Relaxed structures: LaRuSbO6

In LaRuSbO6, every Ru atom was replaced by Mo, Ta or Os. Each began in the structure of LaRuSbO6, and the atoms and the lattice relaxed within its symmetry.

LaRuSbO6 (P312), spin-polarized, relaxed in optPBE-vdW (VASP):
{"group": "P312", "cell": {"a": 5.347, "c": 5.175}, "sites": [["La", "1a", 0, 0, 0], ["O", "6l", 0.0045, 0.3678, 0.2874], ["Ru", "1d", "1/3", "2/3", 0.5], ["Sb", "1f", "2/3", "1/3", 0.5]]}

LaRuSbO6 (P312), spin-polarized, relaxed in PBE0 (VASP):
{"group": "P312", "cell": {"a": 5.248, "c": 5.19}, "sites": [["La", "1a", 0, 0, 0], ["O", "6l", 0.0023, 0.3654, 0.2923], ["Ru", "1d", "1/3", "2/3", 0.5], ["Sb", "1f", "2/3", "1/3", 0.5]]}

LaRuSbO6 (P312), spin-polarized, relaxed in vdW-DF-cx (SIESTA):
{"group": "P312", "cell": {"a": 5.347, "c": 5.115}, "sites": [["La", "1a", 0, 0, 0], ["O", "6l", 0.0122, 0.3721, 0.284], ["Ru", "1d", "1/3", "2/3", 0.5], ["Sb", "1f", "2/3", "1/3", 0.5]]}

LaMoSbO6 (P312), relaxed in PBE0 (VASP):
{"group": "P312", "cell": {"a": 5.462, "c": 5.042}, "sites": [["La", "1a", 0, 0, 0], ["Mo", "1d", "1/3", "2/3", 0.5], ["O", "6l", 0.0338, 0.3764, 0.2884], ["Sb", "1f", "2/3", "1/3", 0.5]]}

LaMoSbO6 (P312), relaxed in vdW-DF-cx (SIESTA):
{"group": "P312", "cell": {"a": 5.55, "c": 4.962}, "sites": [["La", "1a", 0, 0, 0], ["Mo", "1d", "1/3", "2/3", 0.5], ["O", "6l", 0.0385, 0.3788, 0.2806], ["Sb", "1f", "2/3", "1/3", 0.5]]}

LaTaSbO6 (P312), unstable to distortion according to a learned potential, relaxed in vdW-DF-cx (SIESTA):
{"group": "P312", "cell": {"a": 5.511, "c": 5.041}, "sites": [["La", "1a", 0, 0, 0], ["O", "6l", 0.0207, 0.3776, 0.2768], ["Sb", "1f", "2/3", "1/3", 0.5], ["Ta", "1d", "1/3", "2/3", 0.5]]}

LaOsSbO6 (P312), spin-polarized, relaxed in optPBE-vdW (VASP):
{"group": "P312", "cell": {"a": 5.424, "c": 5.115}, "sites": [["La", "1a", 0, 0, 0], ["O", "6l", 0.0085, 0.367, 0.2873], ["Os", "1d", "1/3", "2/3", 0.5], ["Sb", "1f", "2/3", "1/3", 0.5]]}

LaOsSbO6 (P312), spin-polarized, relaxed in r2SCAN (VASP):
{"group": "P312", "cell": {"a": 5.334, "c": 5.13}, "sites": [["La", "1a", 0, 0, 0], ["O", "6l", 0.002, 0.365, 0.2898], ["Os", "1d", "1/3", "2/3", 0.5], ["Sb", "1f", "2/3", "1/3", 0.5]]}

LaOsSbO6 (P312), spin-polarized, relaxed in PBE0 (VASP):
{"group": "P312", "cell": {"a": 5.314, "c": 5.143}, "sites": [["La", "1a", 0, 0, 0], ["O", "6l", 0.0026, 0.3638, 0.2918], ["Os", "1d", "1/3", "2/3", 0.5], ["Sb", "1f", "2/3", "1/3", 0.5]]}

LaOsSbO6 (P312), spin-polarized, relaxed in vdW-DF-cx (SIESTA):
{"group": "P312", "cell": {"a": 5.459, "c": 5.009}, "sites": [["La", "1a", 0, 0, 0], ["O", "6l", 0.0234, 0.3738, 0.2838], ["Os", "1d", "1/3", "2/3", 0.5], ["Sb", "1f", "2/3", "1/3", 0.5]]}

LaTaSbO6 (P312), held on the lattice of LaRuSbO6, relaxed in PBEsol (VASP):
{"group": "P312", "cell": {"a": 5.274, "c": 5.127}, "sites": [["La", "1a", 0, 0, 0], ["O", "6l", 0.0111, 0.37, 0.2801], ["Sb", "1f", "2/3", "1/3", 0.5], ["Ta", "1d", "1/3", "2/3", 0.5]]}

LaTaSbO6 (P312), held on the lattice of LaRuSbO6, relaxed in vdW-DF-cx (SIESTA):
{"group": "P312", "cell": {"a": 5.347, "c": 5.114}, "sites": [["La", "1a", 0, 0, 0], ["O", "6l", 0.0186, 0.3764, 0.275], ["Sb", "1f", "2/3", "1/3", 0.5], ["Ta", "1d", "1/3", "2/3", 0.5]]}
